Relaxed structures from a DFT study of Ti on W's site beside an adatom of H in free-standing monolayer 2H-WS2

They can include metastable forms and reference structures, such as a clean host or a free molecule. Learned potentials proposed many of the starting structures, and made any amorphous part.

A slab (HS72TiW35, charge -2, net moment 1 μB), relaxed in r2SCAN+rVV10:
109
Lattice="19.0199 0 0 -9.5099 16.4717 0 0 0 19" pbc="T T F"
S 0 1.836 7.408
S 3.165 1.826 7.404
S 6.337 1.822 7.396
S 9.51 1.823 7.393
S 12.683 1.822 7.396
S 15.856 1.826 7.404
S -1.583 4.583 7.393
S 1.583 4.583 7.393
S 4.749 4.573 7.392
S 7.922 4.569 7.386
S 11.099 4.569 7.386
S 14.271 4.573 7.392
S -3.166 7.327 7.392
S 0 7.328 7.395
S 3.166 7.327 7.392
S 6.331 7.316 7.384
S 9.51 7.315 7.38
S 12.69 7.316 7.384
S -4.753 10.073 7.4
S -1.584 10.07 7.399
S 1.584 10.07 7.399
S 4.754 10.073 7.4
S 7.906 10.056 7.366
S 11.114 10.056 7.366
S -6.346 12.819 7.421
S -3.171 12.811 7.407
S 0 12.81 7.402
S 3.172 12.811 7.407
S 6.346 12.819 7.421
S -7.919 15.543 7.428
S -4.752 15.548 7.405
S -1.584 15.55 7.4
S 1.585 15.55 7.4
S 4.752 15.548 7.405
S 7.919 15.543 7.428
S 9.51 12.83 7.45
W 6.338 5.489 8.948
W 9.51 5.486 8.943
W 12.682 5.489 8.948
W 7.919 8.23 8.939
W 11.101 8.23 8.939
W 9.51 10.94 8.896
Ti 0 0.007 8.979
W 3.189 0.002 8.97
W 15.831 0.002 8.97
W 4.754 2.745 8.957
W 7.925 2.742 8.952
W 11.096 2.742 8.952
W 14.267 2.745 8.957
W -1.588 2.763 8.962
W 1.589 2.763 8.962
W -3.166 5.499 8.955
W 0 5.5 8.957
W 3.167 5.499 8.955
W -4.753 8.236 8.953
W -1.584 8.241 8.959
W 1.584 8.241 8.959
W 4.753 8.236 8.953
W -3.166 10.98 8.965
W 0 10.981 8.964
W 3.167 10.98 8.965
W 6.343 10.981 8.964
W 12.678 10.981 8.964
W -7.917 13.726 9.011
W -4.75 13.723 8.976
W -1.582 13.723 8.966
W 1.583 13.723 8.966
W 4.75 13.723 8.976
W 7.918 13.726 9.011
W -3.165 16.464 8.963
W 0 16.467 8.96
W 3.166 16.465 8.963
S 3.171 1.84 10.521
S 6.342 1.832 10.518
S 9.51 1.831 10.516
S 12.679 1.832 10.518
S 15.85 1.84 10.521
S 0 1.853 10.527
S -1.586 4.589 10.523
S 1.586 4.589 10.523
S 4.755 4.579 10.514
S 7.926 4.576 10.509
S 11.094 4.576 10.509
S 14.265 4.579 10.514
S -3.171 7.324 10.519
S 0 7.326 10.521
S 3.171 7.324 10.519
S 6.343 7.319 10.51
S 9.51 7.318 10.498
S 12.678 7.319 10.51
S -4.757 10.06 10.521
S -1.583 10.064 10.527
S 1.584 10.064 10.527
S 4.758 10.06 10.521
S 7.942 10.063 10.5
S 11.079 10.063 10.5
S -6.322 12.797 10.547
S -3.162 12.806 10.532
S 0 12.808 10.529
S 3.163 12.806 10.532
S 6.322 12.797 10.547
S -7.903 15.578 10.541
S -4.742 15.557 10.536
S -1.581 15.555 10.526
S 1.581 15.555 10.526
S 4.743 15.557 10.536
S 7.904 15.578 10.541
S 9.51 12.928 10.686
H 9.51 13.973 11.634

A slab (HS72TiW35, charge -2, net moment 1 μB), relaxed in r2SCAN+rVV10:
109
Lattice="19.0199 0 0 -9.5099 16.4717 0 0 0 19" pbc="T T F"
S 0.004 1.85 7.378
S 3.17 1.829 7.386
S 6.343 1.828 7.386
S 9.513 1.828 7.392
S 12.683 1.823 7.4
S 15.851 1.822 7.411
S -1.588 4.578 7.394
S 1.585 4.589 7.381
S 4.755 4.578 7.386
S 7.926 4.575 7.39
S 11.098 4.574 7.396
S 14.268 4.57 7.401
S -3.17 7.322 7.394
S -0.002 7.325 7.389
S 3.169 7.326 7.387
S 6.341 7.323 7.392
S 9.511 7.323 7.396
S 12.681 7.32 7.398
S -4.753 10.064 7.394
S -1.585 10.065 7.39
S 1.585 10.068 7.391
S 4.753 10.066 7.391
S 7.921 10.071 7.401
S 11.093 10.07 7.402
S -6.338 12.806 7.394
S -3.167 12.806 7.389
S 0.002 12.809 7.391
S 3.17 12.811 7.397
S 6.337 12.814 7.4
S 9.505 12.815 7.411
S -7.905 15.549 7.378
S -4.743 15.549 7.381
S 7.907 15.545 7.426
S -1.58 15.551 7.387
S 1.585 15.554 7.391
S 4.757 15.552 7.4
Ti 0.024 0.013 8.914
W 4.756 2.745 8.945
W 7.925 2.743 8.95
W 1.593 2.765 8.943
W 3.168 5.497 8.948
W 6.339 5.49 8.95
W -6.318 16.467 8.943
W -3.164 16.465 8.948
W 11.095 2.743 8.957
W 14.266 2.74 8.966
W -1.584 2.751 8.958
W -3.167 5.497 8.959
W 0.002 5.497 8.951
W 9.509 5.489 8.955
W 12.682 5.49 8.959
W -4.752 8.237 8.958
W -1.584 8.238 8.955
W 1.584 8.239 8.952
W 4.751 8.236 8.953
W 7.924 8.235 8.957
W 11.096 8.236 8.959
W -6.332 10.979 8.959
W -3.167 10.979 8.955
W -0.002 10.979 8.953
W 3.169 10.978 8.957
W 6.326 10.98 8.96
W 9.507 10.983 8.966
W -7.918 13.723 8.958
W -4.748 13.723 8.952
W -1.582 13.722 8.952
W 1.582 13.725 8.956
W 4.749 13.722 8.968
W 7.905 13.71 8.985
W -0.001 16.467 8.953
W 3.163 16.459 8.959
W 6.317 16.461 8.985
S 0.012 1.836 10.505
S 3.17 1.829 10.5
S 6.338 1.828 10.509
S 9.507 1.827 10.514
S 12.674 1.824 10.522
S 15.855 1.841 10.529
S -1.58 4.58 10.518
S 1.588 4.583 10.514
S 4.753 4.574 10.509
S 7.921 4.572 10.513
S 11.094 4.574 10.518
S 14.267 4.577 10.521
S -3.166 7.325 10.522
S 0.001 7.323 10.515
S 3.168 7.321 10.514
S 6.337 7.318 10.514
S 9.509 7.319 10.518
S 12.682 7.321 10.52
S -4.749 10.066 10.522
S -1.584 10.066 10.518
S 1.582 10.064 10.516
S 4.747 10.058 10.523
S 7.918 10.063 10.522
S 11.098 10.066 10.521
S -6.332 12.812 10.519
S -3.167 12.81 10.516
S -0.002 12.808 10.516
S 3.158 12.804 10.523
S 6.321 12.801 10.544
S 9.523 12.809 10.529
S 4.737 15.544 10.544
S -7.913 15.563 10.505
S -4.747 15.554 10.514
S -1.585 15.553 10.514
S 1.575 15.552 10.522
S 7.848 15.511 10.601
H 6.971 15.003 11.622

A slab (HS72TiW35, net moment 1 μB), relaxed in r2SCAN+rVV10:
109
Lattice="19.0199 0 0 -9.5099 16.4717 0 0 0 19" pbc="T T F"
S 3.175 1.831 7.941
S 6.344 1.829 7.937
S 9.506 1.831 7.937
S 12.667 1.833 7.937
S 0.021 1.872 7.933
S 15.813 1.852 7.92
S -1.589 4.591 7.933
S 1.592 4.597 7.937
S 4.757 4.577 7.938
S 7.924 4.577 7.937
S 11.09 4.579 7.936
S 14.256 4.586 7.937
S -3.17 7.324 7.936
S 0.001 7.327 7.936
S 3.172 7.327 7.935
S 6.34 7.321 7.936
S 9.509 7.322 7.937
S 12.678 7.324 7.936
S -4.747 10.061 7.937
S -1.581 10.065 7.936
S 1.585 10.066 7.936
S 4.75 10.06 7.935
S 7.926 10.064 7.938
S 11.097 10.064 7.937
S -6.316 12.794 7.936
S -3.157 12.805 7.935
S 0.003 12.809 7.936
S 3.164 12.808 7.936
S 6.319 12.792 7.934
S 9.512 12.814 7.947
S -4.733 15.549 7.938
S 7.9 15.516 7.937
S -1.577 15.553 7.935
S 1.582 15.555 7.936
S 4.739 15.553 7.932
S -7.897 15.539 7.955
Ti 0.006 0.009 9.5
W 9.511 0 9.5
W 12.672 0 9.5
H 17.39 0.939 9.5
W 4.758 2.744 9.5
W 7.924 2.746 9.5
W 11.087 2.748 9.5
W -1.589 2.777 9.5
W 1.609 2.775 9.5
W 14.243 2.759 9.5
W -3.174 5.497 9.5
W -0.002 5.5 9.5
W 3.175 5.503 9.5
W 6.341 5.492 9.5
W 9.508 5.492 9.5
W 12.674 5.496 9.5
W -4.754 8.234 9.5
W -1.584 8.238 9.5
W 1.587 8.239 9.5
W 4.755 8.235 9.5
W 7.924 8.235 9.5
W 11.095 8.237 9.5
W -6.332 10.97 9.5
W -3.162 10.978 9.5
W 0.003 10.98 9.5
W 3.168 10.978 9.5
W 6.332 10.97 9.5
W 9.513 10.982 9.5
W -7.889 13.712 9.5
W -4.737 13.717 9.5
W -1.578 13.723 9.5
W 1.583 13.725 9.5
W 4.745 13.724 9.5
W 7.895 13.69 9.5
W -6.318 16.46 9.5
W -3.155 16.469 9.5
W 6.31 16.459 9.5
S -7.897 15.539 11.045
S 3.175 1.831 11.059
S 6.344 1.829 11.063
S 9.507 1.831 11.063
S 12.667 1.833 11.063
S 0.021 1.871 11.067
S 15.813 1.852 11.08
S -1.589 4.591 11.067
S 1.592 4.597 11.064
S 4.758 4.578 11.062
S 7.924 4.577 11.063
S 11.09 4.578 11.063
S 14.256 4.586 11.064
S -3.17 7.324 11.064
S 0.001 7.327 11.064
S 3.172 7.327 11.065
S 6.34 7.321 11.064
S 9.509 7.322 11.063
S 12.678 7.324 11.064
S -4.747 10.061 11.064
S -1.58 10.065 11.065
S 1.585 10.066 11.064
S 4.75 10.06 11.065
S 7.926 10.064 11.062
S 11.097 10.064 11.064
S -6.316 12.794 11.065
S -3.157 12.805 11.066
S 0.003 12.809 11.064
S 3.164 12.808 11.064
S 6.318 12.792 11.066
S 9.512 12.814 11.054
S -4.732 15.549 11.062
S 7.9 15.516 11.063
S -1.577 15.553 11.065
S 1.582 15.555 11.064
S 4.739 15.553 11.068

A slab (HS72TiW35, net moment 1 μB), relaxed in HSE06:
109
Lattice="18.9535 0 0 -9.4768 16.4142 0 0 0 19" pbc="T T F"
S 3.166 1.827 7.942
S 6.321 1.823 7.942
S 9.472 1.825 7.941
S 12.622 1.827 7.942
S 15.758 1.846 7.926
S 0.018 1.862 7.935
S -1.584 4.575 7.937
S 1.585 4.575 7.942
S 4.74 4.562 7.943
S 7.896 4.561 7.942
S 11.051 4.563 7.942
S 14.206 4.57 7.941
S -3.159 7.298 7.941
S 0 7.299 7.941
S 3.159 7.299 7.94
S 6.317 7.295 7.941
S 9.475 7.297 7.942
S 12.633 7.299 7.941
S -4.731 10.026 7.942
S -1.576 10.03 7.94
S 1.578 10.03 7.941
S 4.732 10.025 7.94
S 7.897 10.03 7.943
S 11.058 10.03 7.941
S -6.29 12.748 7.938
S 6.291 12.746 7.936
S -3.147 12.762 7.94
S 0.001 12.764 7.941
S 3.151 12.763 7.941
S -4.721 15.499 7.943
S -1.573 15.5 7.94
S 1.574 15.501 7.94
S 4.721 15.499 7.936
S 7.875 15.464 7.947
S 9.479 12.774 7.955
S -7.871 15.483 7.959
Ti 0.021 0.025 9.5
W 3.177 -0.001 9.5
W 9.476 0 9.5
W 12.626 0 9.5
H 17.331 0.933 9.5
W 4.742 2.736 9.5
W 7.896 2.738 9.5
W 11.048 2.739 9.5
W 14.192 2.75 9.5
W -1.587 2.768 9.5
W 1.606 2.755 9.5
W -3.163 5.478 9.5
W -0.002 5.478 9.5
W 3.162 5.482 9.5
W 6.319 5.473 9.5
W 9.474 5.473 9.5
W 12.629 5.478 9.5
W -4.738 8.205 9.5
W -1.579 8.209 9.5
W 1.58 8.209 9.5
W 4.736 8.205 9.5
W 7.895 8.207 9.5
W 11.055 8.209 9.5
W -6.311 10.932 9.5
W -3.152 10.94 9.5
W 0.001 10.941 9.5
W 3.155 10.94 9.5
W 6.309 10.932 9.5
W 9.479 10.943 9.5
W 7.855 13.641 9.5
W -7.849 13.661 9.5
W -4.721 13.67 9.5
W -1.573 13.677 9.5
W 1.576 13.678 9.5
W 4.726 13.676 9.5
W -3.146 16.412 9.5
W 6.284 16.404 9.5
S 9.478 12.774 11.046
S -7.871 15.483 11.041
S 3.166 1.827 11.059
S 6.321 1.823 11.058
S 9.472 1.825 11.059
S 12.622 1.827 11.059
S 15.758 1.846 11.074
S 0.018 1.862 11.066
S -1.584 4.575 11.063
S 1.585 4.574 11.058
S 4.74 4.562 11.058
S 7.896 4.561 11.059
S 11.051 4.563 11.059
S 14.206 4.57 11.059
S -3.159 7.298 11.06
S 0 7.299 11.059
S 3.159 7.299 11.061
S 6.317 7.295 11.059
S 9.475 7.297 11.058
S 12.633 7.299 11.06
S -4.731 10.026 11.059
S -1.576 10.03 11.06
S 1.578 10.03 11.06
S 4.732 10.025 11.06
S 7.897 10.03 11.058
S 11.058 10.03 11.06
S -6.29 12.749 11.063
S 6.291 12.746 11.064
S -3.147 12.762 11.061
S 0.002 12.764 11.06
S 3.151 12.763 11.059
S -4.721 15.499 11.058
S -1.573 15.5 11.061
S 1.575 15.501 11.06
S 4.721 15.499 11.064
S 7.875 15.465 11.053

A slab (HS72TiW35, charge +2, net moment 1 μB), relaxed in rev-vdW-DF2:
109
Lattice="19.0394 0 0 -9.5197 16.4886 0 0 0 19" pbc="T T F"
S 3.184 1.838 7.306
S 6.353 1.827 7.297
S 9.516 1.832 7.297
S 12.692 1.832 7.312
S 15.864 1.825 7.321
S -0.004 1.862 7.33
S -1.588 4.604 7.301
S 1.594 4.592 7.306
S 4.759 4.585 7.295
S 7.937 4.581 7.289
S 11.105 4.574 7.294
S 14.271 4.58 7.299
S -3.173 7.329 7.292
S -0.001 7.338 7.291
S 3.177 7.338 7.29
S 6.347 7.323 7.294
S 9.515 7.327 7.292
S 12.694 7.328 7.289
S -4.759 10.075 7.292
S -1.58 10.081 7.29
S 1.589 10.076 7.297
S 4.754 10.072 7.302
S 7.933 10.074 7.309
S 11.105 10.067 7.298
S -6.328 12.813 7.304
S -3.164 12.818 7.293
S 0 12.826 7.298
S 3.173 12.824 7.313
S 6.324 12.797 7.31
S 9.514 12.821 7.32
S -7.908 15.552 7.328
S -4.747 15.572 7.309
S -1.576 15.571 7.294
S 1.581 15.568 7.306
S 4.724 15.563 7.311
S 7.928 15.569 7.44
Ti 0.1 0.048 8.901
W 3.19 0.009 8.887
W 9.518 0 8.879
W 12.672 0.001 8.894
W 15.767 0.007 8.906
W 11.098 2.746 8.878
W -1.588 2.791 8.888
W 1.599 2.758 8.885
W 4.77 2.751 8.876
W 7.932 2.754 8.872
W 14.283 2.754 8.888
W 0.003 5.515 8.876
W 3.181 5.516 8.873
W 6.35 5.491 8.87
W 9.521 5.495 8.869
W 12.687 5.502 8.871
W 15.854 5.501 8.875
W -4.758 8.244 8.868
W 1.587 8.243 8.872
W 4.761 8.241 8.875
W 7.929 8.237 8.875
W 11.107 8.234 8.87
W -1.587 8.253 8.869
W -3.168 10.986 8.87
W 0.003 10.992 8.874
W 3.167 10.987 8.882
W 6.336 10.972 8.891
W 9.528 10.987 8.886
W 12.694 10.98 8.875
W 7.896 13.65 8.906
W -7.905 13.717 8.89
W -4.741 13.73 8.878
W -1.586 13.741 8.875
W 1.579 13.736 8.884
W 4.755 13.735 8.898
W -3.154 16.484 8.876
S 1.598 4.602 10.449
S 4.763 4.588 10.449
S 7.937 4.583 10.45
S 11.103 4.581 10.45
S -3.174 7.335 10.447
S 9.518 7.323 10.449
S 12.696 7.33 10.449
S -4.755 10.07 10.448
S 7.924 15.565 10.362
S 3.194 1.844 10.46
S 6.356 1.83 10.451
S 9.511 1.836 10.454
S 12.681 1.844 10.461
S 15.859 1.849 10.468
S 0 1.882 10.458
S -1.589 4.619 10.458
S 14.268 4.595 10.455
S -0.003 7.343 10.452
S 3.175 7.337 10.455
S 6.347 7.317 10.451
S -1.583 10.078 10.45
S 1.581 10.07 10.454
S 4.746 10.059 10.462
S 7.937 10.058 10.459
S 11.115 10.056 10.454
S -6.318 12.803 10.457
S -3.161 12.812 10.454
S -0.007 12.82 10.456
S 3.16 12.815 10.464
S 6.312 12.78 10.489
S 9.531 12.803 10.47
S -7.889 15.546 10.463
S -4.737 15.569 10.451
S -1.579 15.569 10.458
S 1.567 15.567 10.465
S 4.705 15.559 10.491
H 7.722 15.457 11.711

A slab (HS72TiW35, charge +1, net moment 2 μB), relaxed in rev-vdW-DF2:
109
Lattice="19.0394 0 0 -9.5197 16.4886 0 0 0 19" pbc="T T F"
S 3.181 1.837 7.313
S 6.351 1.831 7.31
S 9.517 1.834 7.309
S 12.687 1.834 7.318
S 15.86 1.836 7.318
S 0.003 1.871 7.325
S -1.591 4.606 7.311
S 1.594 4.601 7.313
S 4.762 4.585 7.31
S 7.934 4.581 7.308
S 11.103 4.579 7.31
S 14.272 4.585 7.31
S -3.175 7.334 7.307
S 0 7.34 7.306
S 3.175 7.337 7.306
S 6.346 7.325 7.309
S 9.517 7.326 7.309
S 12.692 7.328 7.307
S -4.756 10.072 7.307
S -1.583 10.078 7.306
S 1.586 10.076 7.309
S 4.753 10.069 7.311
S 7.931 10.07 7.317
S 11.107 10.067 7.31
S -6.326 12.808 7.31
S -3.163 12.818 7.306
S -0.001 12.824 7.309
S 3.166 12.821 7.316
S 6.321 12.796 7.308
S 9.52 12.818 7.318
S -7.899 15.555 7.326
S -4.738 15.569 7.313
S -1.578 15.57 7.306
S 1.577 15.57 7.311
S 4.723 15.565 7.309
S 7.922 15.566 7.425
Ti 0.082 0.048 8.884
W 3.2 0 8.888
W 9.517 0.001 8.888
W 15.774 0.014 8.898
W 11.099 2.749 8.889
W -1.589 2.782 8.888
W 1.599 2.771 8.888
W 4.764 2.751 8.886
W 7.933 2.751 8.886
W 14.277 2.757 8.891
W 0.001 5.516 8.886
W 3.181 5.512 8.886
W 6.349 5.494 8.886
W 9.519 5.496 8.886
W 12.687 5.499 8.886
W 15.857 5.506 8.886
W -4.759 8.245 8.885
W 1.587 8.247 8.886
W 4.759 8.241 8.888
W 7.93 8.237 8.888
W 11.106 8.238 8.886
W -1.587 8.251 8.885
W -3.168 10.989 8.885
W 0.001 10.993 8.886
W 3.168 10.986 8.89
W 6.334 10.975 8.895
W 9.526 10.986 8.891
W 12.697 10.979 8.886
W -7.903 13.72 8.888
W -4.743 13.732 8.886
W -1.584 13.739 8.886
W 1.579 13.739 8.89
W 4.751 13.735 8.895
W 7.898 13.653 8.897
W -3.156 16.487 8.886
W 3.152 16.486 8.895
S 7.921 15.565 10.347
S 3.184 1.838 10.461
S 6.351 1.831 10.462
S 9.514 1.834 10.465
S 12.682 1.839 10.466
S 15.858 1.85 10.466
S 0.004 1.877 10.452
S -1.59 4.609 10.462
S 1.594 4.603 10.46
S 4.762 4.585 10.462
S 7.934 4.581 10.464
S 11.102 4.581 10.464
S 14.271 4.592 10.465
S -3.174 7.335 10.462
S -0.002 7.341 10.465
S 3.174 7.335 10.466
S 6.346 7.322 10.465
S 9.519 7.325 10.463
S 12.694 7.328 10.463
S -4.755 10.072 10.462
S -1.584 10.078 10.463
S 1.582 10.075 10.465
S 4.748 10.063 10.47
S 7.934 10.064 10.465
S 11.112 10.064 10.464
S -6.323 12.807 10.463
S -3.163 12.817 10.464
S -0.004 12.822 10.465
S 3.161 12.817 10.466
S 6.313 12.789 10.484
S 9.531 12.809 10.465
S -7.893 15.553 10.451
S -4.736 15.568 10.46
S -1.58 15.569 10.466
S 1.569 15.569 10.47
S 4.713 15.562 10.484
H 7.719 15.446 11.694

A slab (HS162TiW80, charge +1, net moment 2 μB), relaxed in r2SCAN+rVV10:
244
Lattice="28.5298 0 0 -14.2649 24.7075 0 0 0 19" pbc="T T F"
S 3.18 1.836 7.333
S 6.35 1.831 7.329
S 9.515 1.832 7.325
S 12.682 1.831 7.324
S 15.846 1.831 7.325
S 19.011 1.832 7.328
S 22.179 1.834 7.338
S 25.352 1.837 7.34
S 0.003 1.875 7.345
S -1.59 4.608 7.33
S 1.596 4.601 7.332
S 4.761 4.584 7.328
S 7.93 4.579 7.324
S 11.097 4.576 7.324
S 14.263 4.577 7.324
S 17.431 4.577 7.325
S 20.598 4.578 7.328
S 23.765 4.584 7.329
S -3.175 7.334 7.326
S 0.001 7.338 7.324
S 3.176 7.337 7.323
S 6.344 7.324 7.325
S 9.511 7.322 7.324
S 12.68 7.321 7.323
S 15.848 7.32 7.324
S 19.015 7.323 7.324
S 22.185 7.327 7.326
S -4.758 10.072 7.323
S -1.586 10.074 7.324
S 1.587 10.074 7.324
S 4.757 10.072 7.324
S 7.927 10.067 7.324
S 11.095 10.064 7.324
S 14.263 10.064 7.324
S 17.433 10.065 7.323
S 20.602 10.067 7.323
S -6.339 12.812 7.322
S -3.17 12.814 7.323
S 0 12.816 7.323
S 3.171 12.815 7.324
S 6.34 12.81 7.325
S 9.509 12.808 7.325
S 12.679 12.807 7.325
S 15.849 12.807 7.324
S 19.019 12.809 7.323
S 11.092 15.548 7.328
S 14.263 15.549 7.328
S 17.437 15.549 7.324
S -7.921 15.551 7.323
S -4.753 15.556 7.323
S -1.583 15.558 7.323
S 1.585 15.557 7.324
S 4.753 15.556 7.326
S 7.921 15.55 7.328
S -9.501 18.291 7.326
S -6.332 18.298 7.323
S -3.166 18.3 7.323
S 0 18.302 7.324
S 3.168 18.301 7.326
S 6.334 18.296 7.329
S 9.499 18.287 7.332
S 12.677 18.29 7.337
S 15.852 18.289 7.329
S -11.069 21.026 7.33
S -7.909 21.039 7.325
S -4.747 21.044 7.324
S -1.582 21.046 7.324
S 1.583 21.046 7.326
S 4.747 21.045 7.329
S 7.911 21.039 7.338
S 11.065 21.014 7.328
S 14.267 21.037 7.34
S -12.64 23.773 7.345
S -9.482 23.789 7.332
S -6.323 23.789 7.323
S -3.164 23.791 7.324
S -0.001 23.793 7.325
S 3.162 23.792 7.328
S 6.321 23.791 7.332
S 9.467 23.784 7.329
S 12.665 23.784 7.443
W 3.203 0.001 8.894
W 6.365 -0.002 8.89
W 9.52 0 8.888
W 12.681 0.001 8.888
W 15.844 0.001 8.889
W 19.006 0.003 8.893
W 22.163 -0.002 8.901
W 25.261 0.014 8.903
Ti 0.086 0.05 8.892
W 7.933 2.75 8.889
W 11.099 2.746 8.888
W 14.264 2.747 8.888
W 17.428 2.748 8.89
W 20.591 2.749 8.894
W -1.588 2.788 8.894
W 1.601 2.773 8.894
W 4.763 2.75 8.891
W 23.769 2.757 8.897
W 0.003 5.515 8.891
W 3.181 5.514 8.89
W 6.348 5.495 8.889
W 9.514 5.493 8.888
W 12.68 5.492 8.887
W 15.846 5.492 8.888
W 19.014 5.495 8.889
W 22.182 5.499 8.89
W 25.347 5.507 8.891
W -4.76 8.245 8.888
W -1.586 8.249 8.888
W 1.588 8.247 8.888
W 4.76 8.245 8.888
W 7.928 8.239 8.888
W 11.096 8.235 8.887
W 14.264 8.235 8.887
W 17.431 8.237 8.887
W 20.6 8.238 8.887
W -6.343 10.984 8.886
W -3.172 10.985 8.887
W 0 10.988 8.887
W 3.172 10.987 8.887
W 6.342 10.982 8.888
W 9.511 10.979 8.888
W 12.679 10.978 8.888
W 15.849 10.978 8.887
W 19.018 10.98 8.886
W -7.924 13.723 8.886
W -4.754 13.727 8.886
W -1.585 13.729 8.886
W 1.585 13.728 8.887
W 4.755 13.726 8.888
W 7.923 13.721 8.889
W 11.094 13.719 8.89
W 14.265 13.719 8.889
W 17.434 13.721 8.887
W -9.504 16.462 8.887
W -6.337 16.468 8.887
W -3.168 16.47 8.886
W 0 16.472 8.887
W 3.168 16.471 8.889
W 6.336 16.466 8.891
W 9.505 16.458 8.893
W 12.676 16.458 8.894
W 15.853 16.46 8.89
W -7.914 19.209 8.888
W -4.749 19.214 8.887
W -1.584 19.216 8.887
W 1.583 19.216 8.889
W 4.75 19.214 8.892
W 7.914 19.204 8.896
W 11.08 19.195 8.901
W 14.272 19.206 8.897
W 17.443 19.198 8.891
W -12.643 21.937 8.894
W 12.641 21.87 8.902
W -9.488 21.953 8.891
W -6.328 21.959 8.888
W -3.164 21.961 8.887
W 0 21.962 8.888
W 3.163 21.962 8.891
W 6.324 21.96 8.896
W 9.496 21.954 8.901
S 12.66 23.781 10.344
S 0.004 1.881 10.447
S 20.602 10.068 10.45
S -6.339 12.812 10.45
S -3.17 12.814 10.45
S 19.02 12.808 10.45
S -4.753 15.555 10.45
S -12.634 23.77 10.446
S 3.184 1.838 10.454
S 6.353 1.832 10.451
S 9.516 1.832 10.451
S 12.681 1.832 10.452
S 15.844 1.832 10.453
S 19.007 1.834 10.457
S 22.174 1.84 10.457
S 25.35 1.85 10.457
S -1.59 4.612 10.454
S 1.597 4.605 10.451
S 4.763 4.586 10.451
S 7.931 4.579 10.452
S 11.097 4.576 10.451
S 14.263 4.577 10.451
S 17.429 4.579 10.452
S 20.596 4.582 10.453
S 23.764 4.592 10.456
S -3.175 7.337 10.452
S 0.001 7.341 10.454
S 3.176 7.339 10.454
S 6.344 7.325 10.451
S 9.512 7.322 10.451
S 12.68 7.321 10.451
S 15.848 7.321 10.451
S 19.015 7.325 10.451
S 22.184 7.33 10.452
S -4.758 10.073 10.451
S -1.586 10.076 10.451
S 1.586 10.075 10.451
S 4.757 10.072 10.452
S 7.927 10.066 10.452
S 11.095 10.063 10.451
S 14.264 10.064 10.451
S 17.434 10.065 10.45
S -0.001 12.816 10.45
S 3.17 12.814 10.451
S 6.339 12.809 10.452
S 9.508 12.806 10.453
S 12.68 12.805 10.452
S 15.851 12.805 10.451
S 7.919 15.547 10.455
S 11.092 15.543 10.457
S 14.266 15.545 10.453
S 17.44 15.547 10.452
S -7.92 15.55 10.451
S -1.584 15.557 10.45
S 1.583 15.556 10.451
S 4.751 15.554 10.453
S -9.498 18.289 10.452
S -6.331 18.297 10.451
S -3.166 18.299 10.45
S -0.001 18.301 10.451
S 3.165 18.299 10.453
S 6.33 18.293 10.457
S 9.495 18.28 10.461
S 12.68 18.283 10.457
S 15.858 18.284 10.456
S -11.065 21.024 10.454
S -7.907 21.038 10.454
S -4.746 21.044 10.451
S -1.582 21.046 10.451
S 1.58 21.045 10.453
S 4.742 21.043 10.457
S 7.906 21.036 10.458
S 11.059 21.008 10.476
S 14.277 21.03 10.456
S -9.478 23.788 10.452
S -6.321 23.789 10.454
S -3.164 23.791 10.452
S -0.003 23.792 10.452
S 3.158 23.792 10.455
S 6.313 23.79 10.461
S 9.458 23.781 10.476
H 12.461 23.663 11.678

A slab (HS72TiW35, net moment 1 μB), relaxed in rev-vdW-DF2:
109
Lattice="19.0394 0 0 -9.5197 16.4886 0 0 0 19" pbc="T T F"
S 3.168 1.829 7.321
S 6.348 1.832 7.31
S 9.518 1.833 7.311
S 12.687 1.832 7.318
S 15.857 1.84 7.316
S 0.008 1.869 7.329
S -1.592 4.6 7.314
S 1.592 4.612 7.307
S 4.761 4.581 7.31
S 7.932 4.579 7.311
S 11.103 4.58 7.311
S 14.275 4.584 7.313
S -3.175 7.335 7.307
S -0.001 7.34 7.307
S 3.174 7.336 7.309
S 6.346 7.327 7.311
S 9.518 7.326 7.311
S 12.692 7.327 7.311
S -4.755 10.072 7.307
S -1.584 10.078 7.308
S 1.586 10.079 7.309
S 4.755 10.07 7.311
S 7.93 10.071 7.318
S 11.108 10.07 7.313
S -6.332 12.81 7.314
S -3.163 12.818 7.307
S 0.002 12.823 7.309
S 3.167 12.821 7.315
S 6.329 12.803 7.312
S 9.522 12.812 7.316
S -7.896 15.56 7.329
S -4.73 15.561 7.307
S -1.579 15.569 7.309
S 1.579 15.571 7.311
S 4.732 15.568 7.312
S 7.92 15.565 7.405
Ti 0.051 0.029 8.878
W 6.36 -0.001 8.886
W 9.518 0 8.888
W 15.792 0.023 8.896
W 4.757 2.747 8.886
W 7.932 2.747 8.886
W -1.594 2.769 8.889
W 1.589 2.795 8.887
W 11.1 2.75 8.889
W 14.274 2.755 8.892
W -3.179 5.511 8.887
W 0 5.515 8.886
W 3.179 5.508 8.886
W 6.345 5.496 8.886
W 9.518 5.495 8.887
W 12.689 5.497 8.887
W -4.759 8.245 8.885
W -1.587 8.249 8.885
W 4.759 8.243 8.887
W 7.932 8.238 8.889
W 11.105 8.24 8.887
W 1.586 8.251 8.886
W -6.337 10.98 8.886
W -3.169 10.989 8.885
W 0.001 10.993 8.886
W 3.169 10.987 8.889
W 6.333 10.978 8.894
W 9.523 10.984 8.892
W -7.919 13.724 8.889
W -4.744 13.732 8.886
W -1.581 13.736 8.886
W 1.58 13.74 8.889
W 4.749 13.734 8.892
W 7.916 13.665 8.896
W -6.304 16.467 8.886
W 3.154 16.484 8.894
S 0.008 1.873 10.444
S -7.893 15.559 10.444
S 7.919 15.564 10.355
S 3.169 1.83 10.451
S 6.347 1.832 10.461
S 9.515 1.833 10.464
S 12.682 1.836 10.465
S 15.856 1.853 10.469
S -1.591 4.603 10.46
S 1.592 4.613 10.465
S 4.76 4.581 10.461
S 7.931 4.579 10.461
S 11.103 4.582 10.463
S 14.275 4.591 10.463
S -3.174 7.337 10.464
S -0.001 7.341 10.463
S 3.173 7.335 10.463
S 6.345 7.324 10.464
S 9.519 7.324 10.463
S 12.693 7.328 10.461
S -4.753 10.072 10.464
S -1.585 10.077 10.462
S 1.583 10.077 10.464
S 4.75 10.066 10.468
S 7.931 10.065 10.465
S 11.113 10.067 10.463
S -6.329 12.81 10.46
S -3.163 12.817 10.463
S -0.001 12.821 10.464
S 3.162 12.818 10.465
S 6.321 12.796 10.476
S 9.533 12.805 10.469
S -4.729 15.561 10.465
S -1.581 15.569 10.463
S 1.572 15.569 10.468
S 4.723 15.564 10.476
H 7.682 15.429 11.693
